Relaxed structures from a DFT study of the asymmetric 50.1° grain boundary (2 -3 0)/(-2 8 -7) (Σ39) in bcc W

They can include metastable forms and reference structures, such as a clean host or a free molecule. Learned potentials proposed many of the starting structures, and made any amorphous part.

A form of the boundary (W216), relaxed in r2SCAN:
216
Lattice="9.507 0 0.0068 -3.169 11.4259 -0.0063 3.4671 -1.8975 32.2585" pbc="T T T"
W -1.585 5.713 0
W 1.578 5.716 -0.001
W 0.01 3.521 0.451
W 3.177 3.516 0.454
W 6.353 3.515 0.457
W 1.6 1.323 0.887
W 4.767 1.322 0.894
W 7.934 1.314 0.898
W 0.008 10.545 1.298
W 3.159 10.542 1.321
W 6.33 10.542 1.305
W -1.6 8.357 1.741
W 1.57 8.364 1.744
W 4.737 8.354 1.744
W -0.02 6.148 2.177
W 3.155 6.149 2.161
W 6.339 6.145 2.185
W 1.603 3.963 2.663
W 4.788 3.961 2.655
W 7.953 3.954 2.672
W 0.035 1.793 3.072
W 3.21 1.772 3.079
W 6.374 1.761 3.095
W -1.548 10.973 3.453
W 1.599 10.988 3.535
W 4.716 10.952 3.513
W -0.058 8.79 3.942
W 3.103 8.775 3.974
W 6.283 8.776 3.983
W 1.493 6.605 4.281
W 4.673 6.59 4.274
W 7.869 6.582 4.336
W 3.28 4.425 4.873
W 0.099 4.386 5.048
W 6.478 4.368 4.977
W 8.07 2.18 5.272
W 1.743 2.296 5.305
W 4.904 2.265 5.281
W 9.609 -0.023 5.438
W 3.207 -0.054 5.613
W 6.308 -0.07 5.763
W 1.395 9.147 6.271
W -1.799 9.247 6.326
W 2.825 6.733 6.405
W 6.055 6.784 6.368
W 4.521 9.024 6.394
W -0.304 7.084 6.492
W 8.376 0.082 7.533
W 1.598 0.724 7.568
W 4.24 1.437 7.628
W 6.846 2.316 7.616
W 0.055 2.966 7.69
W 2.725 3.726 7.721
W 5.363 4.501 7.863
W 8.057 5.145 8.108
W 1.231 5.828 8.38
W 4.012 6.709 8.621
W 6.645 7.482 8.709
W -0.266 8.182 8.834
W 2.348 8.856 8.843
W 4.92 9.565 9.201
W -1.981 10.287 9.314
W 3.835 -0.441 9.36
W 6.418 0.359 9.555
W 9.09 1.139 9.792
W 2.227 1.843 9.872
W 4.863 2.592 9.947
W 7.508 3.329 10.08
W 0.673 4.016 10.235
W 3.327 4.744 10.385
W 5.978 5.479 10.536
W 8.625 6.208 10.681
W 1.773 6.955 10.836
W 4.417 7.684 11.043
W 7.056 8.407 11.19
W 0.186 9.142 11.296
W 2.799 9.883 11.436
W 5.439 10.617 11.634
W 1.745 -0.078 11.752
W 4.366 0.658 11.873
W 6.991 1.403 12.023
W 9.65 2.137 12.185
W 2.79 2.863 12.313
W 5.432 3.588 12.448
W 8.08 4.317 12.596
W 1.217 5.052 12.742
W 3.861 5.779 12.897
W 6.51 6.505 13.05
W -0.352 7.241 13.197
W 2.282 7.979 13.342
W 4.917 8.71 13.508
W 7.563 9.441 13.65
W 0.691 10.178 13.782
W 6.491 -0.511 13.93
W 9.135 0.225 14.084
W 2.271 0.956 14.226
W 4.907 1.687 14.369
W 7.548 2.421 14.516
W 0.684 3.154 14.664
W 3.327 3.884 14.804
W 5.969 4.612 14.949
W 8.613 5.342 15.097
W 1.751 6.074 15.245
W 4.391 6.807 15.396
W 7.033 7.538 15.542
W 0.167 8.27 15.686
W 2.802 9.005 15.834
W 5.442 9.74 15.985
W -1.424 10.471 16.121
W 4.386 -0.223 16.27
W 7.026 0.511 16.421
W 9.661 1.247 16.57
W 2.795 1.979 16.714
W 5.437 2.71 16.86
W 8.077 3.443 17.01
W 1.215 4.175 17.158
W 3.859 4.905 17.306
W 6.501 5.633 17.451
W 9.144 6.363 17.591
W 2.28 7.096 17.74
W 4.921 7.83 17.886
W 7.557 8.561 18.029
W 0.693 9.291 18.171
W 3.337 10.028 18.325
W 9.137 -0.661 18.473
W 2.265 0.076 18.605
W 4.911 0.807 18.747
W 7.546 1.537 18.914
W 10.18 2.276 19.058
W 3.318 3.012 19.205
W 5.967 3.738 19.359
W 8.611 4.465 19.513
W 1.748 5.2 19.659
W 4.396 5.929 19.808
W 7.038 6.654 19.942
W 0.178 7.38 20.071
W 2.837 8.114 20.232
W 5.462 8.859 20.382
W 8.083 9.594 20.503
W 4.389 -1.1 20.622
W 7.029 -0.366 20.82
W 9.642 0.375 20.959
W 2.772 1.11 21.065
W 5.411 1.833 21.213
W 8.055 2.562 21.419
W 1.203 3.309 21.574
W 3.85 4.038 21.719
W 6.501 4.772 21.87
W 9.155 5.501 22.021
W 2.32 6.188 22.176
W 4.965 6.925 22.308
W 7.601 7.674 22.384
W 0.738 8.378 22.463
W 3.41 9.158 22.7
W 11.809 -0.77 22.942
W 5.993 9.958 22.896
W 4.908 -0.049 23.055
W 7.48 0.661 23.412
W 10.094 1.335 23.422
W 3.183 2.035 23.547
W 5.816 2.808 23.635
W 8.598 3.689 23.876
W 1.771 4.372 24.147
W 4.465 5.016 24.393
W 7.103 5.791 24.534
W 9.773 6.551 24.566
W 2.982 7.2 24.639
W 5.589 8.08 24.628
W 8.23 8.793 24.688
W 1.452 9.434 24.722
W 10.132 2.432 25.764
W 11.627 0.27 25.93
W 5.307 0.493 25.862
W 3.774 2.733 25.888
W 7.003 2.784 25.851
W 8.433 0.369 25.985
W 3.52 9.587 26.492
W 6.621 9.571 26.643
W 0.219 9.539 26.817
W 8.085 7.221 26.95
W 1.758 7.337 26.984
W 4.924 7.252 26.974
W 9.729 5.13 27.208
W 3.35 5.149 27.278
W 6.548 5.092 27.382
W 1.959 2.934 27.919
W 5.156 2.927 27.981
W 8.335 2.912 27.974
W 3.545 0.741 28.272
W 6.725 0.742 28.281
W 9.886 0.727 28.313
W 8.229 -1.471 28.721
W 5.112 -1.435 28.743
W 11.376 -1.457 28.802
W 6.618 7.745 29.176
W 9.793 7.724 29.183
W 3.454 7.756 29.16
W 1.875 5.563 29.584
W 5.04 5.556 29.6
W 8.225 5.553 29.592
W 3.489 3.372 30.071
W 6.673 3.368 30.094
W 9.848 3.369 30.078
W 5.091 1.163 30.511
W 8.258 1.153 30.512
W 11.428 1.16 30.514
W 6.669 -1.025 30.934
W 3.498 -1.026 30.951
W 9.82 -1.028 30.958
W 1.894 8.203 31.357
W 5.061 8.195 31.361
W 8.228 8.193 31.368
W 3.475 6.002 31.799
W 6.651 6.001 31.802
W 9.818 5.996 31.805
W 8.25 3.8 32.257

A form of the boundary (W203), relaxed in r2SCAN:
203
Lattice="9.507 0 -0.0081 -3.169 11.4259 -0.0037 -1.0657 -4.8516 30.3332" pbc="T T T"
W -2.386 10.317 0.238
W 0.778 10.322 0.232
W 3.96 10.319 0.222
W -0.808 8.111 0.664
W 2.364 8.111 0.662
W 5.536 8.111 0.66
W 0.795 5.936 1.131
W 3.965 5.93 1.105
W 7.135 5.934 1.108
W -0.771 3.76 1.542
W 2.393 3.767 1.544
W 5.565 3.76 1.531
W 7.14 1.547 1.937
W 3.971 1.555 1.94
W 0.803 1.545 1.955
W -0.832 10.765 2.411
W 2.348 10.76 2.375
W 5.543 10.758 2.403
W 0.745 8.547 2.829
W 3.942 8.539 2.823
W -2.391 8.538 2.876
W -0.754 6.379 3.398
W 2.389 6.373 3.38
W 5.582 6.368 3.355
W 4.011 4.225 3.737
W 7.182 4.225 3.739
W 0.838 4.231 3.796
W -0.748 1.967 4.07
W 2.411 1.987 4.074
W 5.583 1.974 4.071
W 7.118 -0.258 4.524
W 3.833 -0.236 4.551
W 0.691 -0.271 4.778
W 2.21 8.969 4.924
W -0.926 8.997 5.041
W 5.402 8.988 4.98
W 4.058 6.771 5.618
W -2.229 6.734 5.704
W 5.699 4.6 6.013
W 0.904 2.232 6.143
W 7.273 2.372 6.109
W -0.636 4.606 6.06
W 2.485 4.663 6.107
W 4.065 2.486 6.178
W 1.014 6.956 6.37
W 5.512 0.012 6.497
W -2.913 8.919 7.2
W 3.299 8.859 7.182
W 0.349 9.541 7.22
W 8.069 -0.317 7.386
W 1.091 0.15 7.785
W 3.56 0.821 8.07
W 6.236 1.704 8.319
W -0.575 2.44 8.289
W 2.061 3.123 8.398
W 7.325 4.618 8.439
W 4.659 3.867 8.452
W 0.509 5.326 8.576
W 3.127 6.106 8.618
W 5.785 6.813 8.756
W -1.07 7.482 8.989
W 1.567 8.175 9.247
W 4.319 8.993 9.503
W -2.601 9.738 9.653
W 3.162 -1.028 9.851
W 5.79 -0.334 9.872
W 8.425 0.482 10.085
W 1.535 1.23 10.277
W 4.175 1.967 10.44
W 6.84 2.739 10.571
W -0.035 3.461 10.661
W 2.614 4.184 10.763
W 5.254 4.936 10.852
W -1.609 5.654 10.966
W 1.041 6.344 11.146
W 3.681 7.072 11.301
W 6.333 7.798 11.457
W -0.538 8.513 11.639
W 2.114 9.257 11.794
W 7.918 -1.417 11.964
W 1.036 -0.691 12.127
W 3.684 0.038 12.271
W 6.314 0.772 12.394
W -0.557 1.525 12.559
W 2.086 2.261 12.708
W 4.731 3 12.838
W 7.37 3.741 12.973
W 0.508 4.467 13.099
W 3.152 5.194 13.236
W 5.794 5.922 13.37
W -1.072 6.647 13.527
W 1.568 7.379 13.679
W 4.214 8.107 13.83
W -2.656 8.838 13.993
W 3.153 -1.857 14.148
W 5.794 -1.122 14.294
W 8.429 -0.387 14.452
W 1.566 0.346 14.601
W 4.211 1.078 14.742
W 6.846 1.811 14.885
W -0.02 2.544 15.026
W 2.623 3.279 15.165
W 5.267 4.013 15.304
W -1.599 4.747 15.445
W 1.035 5.479 15.587
W 3.68 6.212 15.729
W -3.182 6.944 15.878
W -0.547 7.679 16.035
W 2.093 8.414 16.181
W 7.902 -2.28 16.336
W 1.033 -1.549 16.5
W 3.679 -0.822 16.65
W 6.319 -0.09 16.803
W -0.547 0.636 16.959
W 2.094 1.363 17.094
W 4.738 2.09 17.23
W -2.124 2.816 17.357
W 0.515 3.557 17.492
W 3.161 4.296 17.622
W 5.803 5.032 17.771
W -1.068 5.785 17.935
W 1.562 6.519 18.058
W 4.21 7.248 18.203
W -2.672 7.974 18.366
W 3.133 -2.699 18.535
W 5.784 -1.956 18.691
W -1.086 -1.241 18.873
W 1.566 -0.515 19.028
W 4.206 0.214 19.184
W 6.856 0.904 19.363
W -0.008 1.621 19.478
W 2.632 2.374 19.567
W 5.281 3.097 19.668
W -1.593 3.818 19.759
W 1.072 4.591 19.889
W 3.711 5.327 20.052
W -3.178 6.075 20.244
W -0.544 6.892 20.457
W 2.085 7.586 20.479
W 7.848 -3.181 20.677
W 0.927 -2.435 20.827
W 3.68 -1.618 21.082
W 6.317 -0.925 21.34
W -0.538 -0.256 21.573
W 2.12 0.451 21.711
W 4.737 1.231 21.754
W -2.079 1.939 21.89
W 0.587 2.691 21.877
W 3.185 3.434 21.932
W 5.821 4.117 22.041
W -0.99 4.854 22.01
W 1.687 5.737 22.259
W 4.156 6.407 22.544
W -2.822 6.874 22.944
W 4.897 -2.984 23.11
W 8.159 -2.362 23.13
W 1.947 -2.301 23.147
W -0.265 6.545 23.833
W 4.233 -0.399 23.96
W 2.762 1.894 24.222
W 1.182 4.071 24.152
W -2.027 4.185 24.221
W 4.342 4.325 24.187
W -0.453 1.957 24.316
W 5.882 1.951 24.269
W 7.476 -0.177 24.626
W 1.189 -0.214 24.712
W -0.155 -2.43 25.35
W 6.172 -2.44 25.288
W 3.036 -2.411 25.406
W 4.555 6.828 25.552
W -1.871 6.815 25.806
W 1.414 6.793 25.778
W -0.336 4.583 26.259
W 2.836 4.571 26.256
W 5.994 4.591 26.259
W 4.409 2.326 26.533
W -1.936 2.333 26.591
W 1.236 2.333 26.592
W 2.858 0.184 26.949
W 6 0.178 26.931
W -0.336 0.189 26.975
W 1.305 -1.982 27.507
W 4.502 -1.99 27.5
W 7.637 -1.981 27.453
W -0.296 -4.201 27.927
W 6.078 -4.208 27.918
W 2.898 -4.203 27.954
W -1.893 5.01 28.393
W 1.275 5.002 28.389
W 4.443 5.013 28.375
W -0.318 2.797 28.798
W 2.853 2.79 28.785
W 6.018 2.797 28.788
W -1.889 0.624 29.222
W 1.281 0.627 29.225
W 4.451 0.621 29.199
W -0.289 -1.553 29.67
W 2.883 -1.554 29.668
W 6.054 -1.553 29.665
W 1.287 -3.762 30.107
W 4.468 -3.765 30.098
W 7.632 -3.76 30.092
